Relaxed structures: Pm-3m SrTl(111) on P63/mmc ScAl3C3(0001)

2 cells of SrTl(111) on 6 of ScAl3C3(0001), with [10-1] along [01-10]; the film is strained by +1.5% and +1.5% in the plane and −0.4% along its normal. The learned potential PET-MAD placed the film on the substrate, for up to three pairs of terminations. DFT then relaxed up to 6 Å on each side of the interface, with the rest of the substrate held and the rest of the film rigid, and the same atoms of each slab alone.

The interface (54 Al, 54 C, 18 Sc, 10 Sr and 10 Tl atoms), relaxed in r2SCAN+rVV10:
146
Lattice="-5.0137 -2.8947 0 5.0137 -8.684 0 0 0 50.4" pbc="T T F"
Sc 0.122 -11.506 7.189
Sc -1.55 -8.611 7.189
Sc -3.221 -5.717 7.189
C 3.436 -7.667 8.234
C 1.765 -4.772 8.234
C 0.093 -1.877 8.234
C 1.58 -10.664 8.439
C -0.091 -7.769 8.439
C -1.762 -4.874 8.439
Al 1.574 -6.812 8.838
Al -0.097 -3.917 8.838
Al -1.768 -1.022 8.838
Al 0.094 -9.594 9.084
Al -1.577 -6.699 9.084
Al -3.249 -3.804 9.084
C -0.008 -9.655 11.047
Al 0.002 -7.719 10.999
Al 3.334 -7.726 10.953
C -1.68 -6.76 11.047
C 1.672 -6.756 10.953
Al -1.669 -4.825 10.999
Al 1.662 -4.832 10.953
C -3.351 -3.866 11.047
C 0 -3.861 10.953
Al -3.341 -1.93 10.999
Al -0.009 -1.937 10.953
C -1.671 -0.967 10.953
Al 0 -9.649 13.015
Al -1.671 -6.754 13.015
Al 1.671 -6.754 13.015
Al -3.343 -3.86 13.015
Al 0 -3.86 13.015
Al -1.671 -0.965 13.015
C 0 -7.719 13.724
C 3.342 -7.719 13.724
C -1.671 -4.824 13.724
C 1.671 -4.824 13.724
C -3.343 -1.93 13.724
C 0 -1.93 13.724
Sc 1.671 -8.684 15.18
Sc 0 -5.789 15.18
Sc 3.342 -5.789 15.18
Sc -1.671 -2.895 15.18
Sc 1.671 -2.895 15.18
Sc 0 0 15.18
C 0 -9.649 16.636
C -1.671 -6.754 16.636
C 1.671 -6.754 16.636
C -3.343 -3.86 16.636
C 0 -3.86 16.636
C -1.671 -0.965 16.636
Al 0 -7.719 17.345
Al 3.342 -7.719 17.345
Al -1.671 -4.824 17.345
Al 1.671 -4.824 17.345
Al -3.343 -1.93 17.345
Al 0 -1.93 17.345
Al 0 -9.649 19.353
C 0 -7.719 19.353
C 3.342 -7.719 19.353
Al -1.671 -6.754 19.353
Al 1.671 -6.754 19.353
C -1.671 -4.824 19.353
C 1.671 -4.824 19.353
Al -3.343 -3.86 19.353
Al 0 -3.86 19.353
C -3.343 -1.93 19.353
C 0 -1.93 19.353
Al -1.671 -0.965 19.353
Al 0 -7.719 21.361
Al 3.342 -7.719 21.361
Al -1.671 -4.824 21.361
Al 1.671 -4.824 21.361
Al -3.343 -1.93 21.361
Al 0 -1.93 21.361
C 0 -9.649 22.07
C -1.671 -6.754 22.07
C 1.671 -6.754 22.07
C -3.343 -3.86 22.07
C 0 -3.86 22.07
C -1.671 -0.965 22.07
Sc 1.671 -8.684 23.526
Sc 0 -5.789 23.526
Sc 3.342 -5.789 23.526
Sc -1.671 -2.895 23.526
Sc 1.671 -2.895 23.526
Sc 0 0 23.526
C 0 -7.719 24.982
C 3.342 -7.719 24.982
C -1.671 -4.824 24.982
C 1.671 -4.824 24.982
C -3.343 -1.93 24.982
C 0 -1.93 24.982
Al 0 -9.649 25.69
Al -1.671 -6.754 25.69
Al 1.671 -6.754 25.69
Al -3.343 -3.86 25.69
Al 0 -3.86 25.69
Al -1.671 -0.965 25.69
Al 3.346 -7.719 27.554
Al 1.681 -4.831 27.643
Al 0.002 -1.92 27.614
C -0.012 -9.648 27.746
C 3.34 -9.636 27.692
Al 0.001 -7.719 27.675
C -1.664 -6.757 27.72
C 1.68 -6.767 27.695
C -3.339 -3.86 27.721
C 0.023 -3.846 27.672
Al -1.648 -4.813 27.845
Al -3.345 -1.931 27.796
Al 3.415 -9.586 29.685
Al 1.77 -6.738 29.698
Al 0.16 -3.76 29.655
Al -0.109 -9.669 29.795
Al -1.749 -6.798 29.752
Al -3.42 -3.939 29.754
C -1.59 -4.789 30.305
C 1.645 -4.868 30.383
C -3.308 -1.914 30.426
C -0.058 -1.938 30.41
C 0.029 -7.698 30.529
C 3.298 -7.741 30.547
Sc 0.023 -5.703 31.526
Sc -1.597 -2.951 31.553
Sc 1.703 -8.69 31.65
Sr 0.054 -0.096 32.387
Sr -1.872 -8.232 32.629
Tl -2.305 -1.843 34.19
Tl -0.224 -4.946 34.471
Sr 1.398 -7.705 35.519
Sr -3.528 -4.979 35.486
Tl -1.871 -7.761 36.606
Tl -1.83 -1.988 37.001
Sr -0.177 -10.646 37.808
Sr -0.166 -4.903 37.938
Tl 1.517 -7.789 39.01
Tl -3.497 -4.895 39.01
Sr -1.826 -7.792 40.142
Sr -1.826 -2.002 40.142
Tl -0.142 -10.682 41.675
Tl -0.142 -4.892 41.675
Sr 1.526 -7.788 42.613
Sr -3.487 -4.894 42.613
Tl -1.812 -7.782 43.419
Tl -1.812 -1.992 43.419

The strained slab of Pm-3m SrTl(111) alone (10 Sr and 10 Tl atoms), relaxed in r2SCAN+rVV10:
20
Lattice="-5.0137 -2.8947 0 5.0137 -8.684 0 0 0 24" pbc="T T F"
Sr -1.494 -7.703 6.946
Sr -1.495 -1.914 6.946
Tl 0.182 -10.597 8.003
Tl 0.182 -4.808 8.003
Sr 1.85 -7.705 9.205
Sr -3.164 -4.81 9.205
Tl -1.49 -7.706 10.347
Tl -1.49 -1.916 10.347
Sr 0.18 -10.601 11.552
Sr 0.18 -4.812 11.552
Tl 1.852 -7.705 12.645
Tl -3.161 -4.81 12.645
Sr -1.49 -7.707 13.776
Sr -1.49 -1.918 13.776
Tl 0.193 -10.597 15.309
Tl 0.193 -4.808 15.309
Sr 1.862 -7.704 16.248
Sr -3.152 -4.809 16.248
Tl -1.477 -7.697 17.054
Tl -1.477 -1.908 17.054

The interface (54 Al, 54 C, 18 Sc, 10 Sr and 10 Tl atoms), relaxed in r2SCAN+rVV10:
146
Lattice="-5.0137 -2.8947 0 5.0137 -8.684 0 0 0 50.4" pbc="T T F"
Sc 0.122 -11.506 7.385
Sc -1.55 -8.611 7.385
Sc -3.221 -5.717 7.385
C 3.436 -7.667 8.429
C 1.765 -4.772 8.429
C 0.093 -1.877 8.429
C 1.58 -10.664 8.635
C -0.091 -7.769 8.635
C -1.762 -4.874 8.635
Al 1.574 -6.812 9.034
Al -0.097 -3.917 9.034
Al -1.768 -1.022 9.034
Al 0.094 -9.594 9.28
Al -1.577 -6.699 9.28
Al -3.249 -3.804 9.28
Al 3.334 -7.726 11.148
C 1.672 -6.756 11.148
Al 1.662 -4.832 11.148
C 0 -3.861 11.148
Al -0.009 -1.937 11.148
C -1.671 -0.967 11.148
C -0.008 -9.655 11.243
Al 0.002 -7.719 11.195
C -1.68 -6.76 11.243
Al -1.669 -4.825 11.195
C -3.351 -3.866 11.243
Al -3.341 -1.93 11.195
Al 0 -9.649 13.211
Al -1.671 -6.754 13.211
Al 1.671 -6.754 13.211
Al -3.343 -3.86 13.211
Al 0 -3.86 13.211
Al -1.671 -0.965 13.211
C 0 -7.719 13.92
C 3.342 -7.719 13.92
C -1.671 -4.824 13.92
C 1.671 -4.824 13.92
C -3.343 -1.93 13.92
C 0 -1.93 13.92
Sc 1.671 -8.684 15.376
Sc 0 -5.789 15.376
Sc 3.342 -5.789 15.376
Sc -1.671 -2.895 15.376
Sc 1.671 -2.895 15.376
Sc 0 0 15.376
C 0 -9.649 16.832
C -1.671 -6.754 16.832
C 1.671 -6.754 16.832
C -3.343 -3.86 16.832
C 0 -3.86 16.832
C -1.671 -0.965 16.832
Al 0 -7.719 17.541
Al 3.342 -7.719 17.541
Al -1.671 -4.824 17.541
Al 1.671 -4.824 17.541
Al -3.343 -1.93 17.541
Al 0 -1.93 17.541
Al 0 -9.649 19.548
C 0 -7.719 19.548
C 3.342 -7.719 19.548
Al -1.671 -6.754 19.548
Al 1.671 -6.754 19.548
C -1.671 -4.824 19.548
C 1.671 -4.824 19.548
Al -3.343 -3.86 19.548
Al 0 -3.86 19.548
C -3.343 -1.93 19.548
C 0 -1.93 19.548
Al -1.671 -0.965 19.548
Al 0 -7.719 21.556
Al 3.342 -7.719 21.556
Al -1.671 -4.824 21.556
Al 1.671 -4.824 21.556
Al -3.343 -1.93 21.556
Al 0 -1.93 21.556
C 0 -9.649 22.265
C -1.671 -6.754 22.265
C 1.671 -6.754 22.265
C -3.343 -3.86 22.265
C 0 -3.86 22.265
C -1.671 -0.965 22.265
Sc 1.671 -8.684 23.721
Sc 0 -5.789 23.721
Sc 3.342 -5.789 23.721
Sc -1.671 -2.895 23.721
Sc 1.671 -2.895 23.721
Sc 0 0 23.721
C 0 -7.719 25.177
C 3.342 -7.719 25.177
C -1.671 -4.824 25.177
C 1.671 -4.824 25.177
C -3.343 -1.93 25.177
C 0 -1.93 25.177
Al 0 -9.649 25.886
Al -1.671 -6.754 25.886
Al 1.671 -6.754 25.886
Al -3.343 -3.86 25.886
Al 0 -3.86 25.886
Al -1.671 -0.965 25.886
Al -0.004 -1.92 27.737
Al 3.346 -7.723 27.773
Al 1.675 -4.815 27.845
Al 1.661 -10.616 27.938
C -0.009 -9.654 27.932
C -1.665 -6.753 27.907
C 1.69 -6.749 27.88
C -3.356 -3.864 27.926
C -0.001 -3.84 27.869
C -1.673 -0.967 27.901
Al 0.013 -7.714 28.01
Al -1.669 -4.824 27.988
Al 0.082 -3.743 29.843
Al -1.729 -6.811 29.944
Al 1.809 -6.713 29.873
Al -1.611 -0.945 29.908
Al -0.119 -9.704 29.978
Al -3.451 -3.914 29.96
C 0.058 -7.671 30.545
C -1.619 -4.785 30.535
C 1.618 -4.816 30.509
C 3.289 -7.777 30.671
C -0.066 -1.958 30.703
C -3.324 -1.942 30.671
Sc 0.078 -5.719 31.707
Sc 1.619 -8.68 31.793
Sc -1.662 -2.958 31.844
Tl -3.16 -5.881 32.689
Sr -0.016 -0.072 32.743
Tl 2.79 -6.309 33.077
Sr -0.081 -7.371 34.579
Tl 2.223 -9.921 34.699
Tl 0.938 -4.303 35.282
Sr -2.28 -4.272 35.953
Sr 3.214 -7.14 36.347
Tl -0.465 -1.527 37.021
Tl -0.345 -6.91 37.651
Sr 1.36 -9.967 38.555
Sr 1.359 -4.178 38.555
Tl 3.032 -7.07 39.706
Tl -1.982 -4.175 39.706
Sr -0.308 -7.068 40.859
Sr -0.308 -1.278 40.859
Tl 1.368 -9.956 42.072
Tl 1.368 -4.166 42.072
Sr 3.033 -7.066 43.113
Sr -1.98 -4.171 43.113

The strained slab of Pm-3m SrTl(111) alone (10 Sr and 10 Tl atoms), relaxed in r2SCAN+rVV10:
20
Lattice="-5.0137 -2.8947 0 5.0137 -8.684 0 0 0 24" pbc="T T F"
Tl 1.468 -4.428 6.576
Tl 3.019 -7.106 7.278
Sr -0.305 -1.36 8.045
Sr -0.36 -7.047 8.07
Tl 1.286 -9.909 9.117
Tl 1.353 -4.215 9.577
Sr 3.019 -7.125 10.587
Sr -2.029 -4.159 10.553
Tl -0.348 -7.08 11.585
Tl -0.338 -1.297 11.621
Sr 1.324 -9.977 12.872
Sr 1.324 -4.187 12.872
Tl 2.996 -7.08 14.023
Tl -2.018 -4.185 14.023
Sr -0.344 -7.078 15.175
Sr -0.344 -1.288 15.175
Tl 1.332 -9.965 16.389
Tl 1.332 -4.176 16.389
Sr 2.998 -7.075 17.43
Sr -2.016 -4.181 17.43
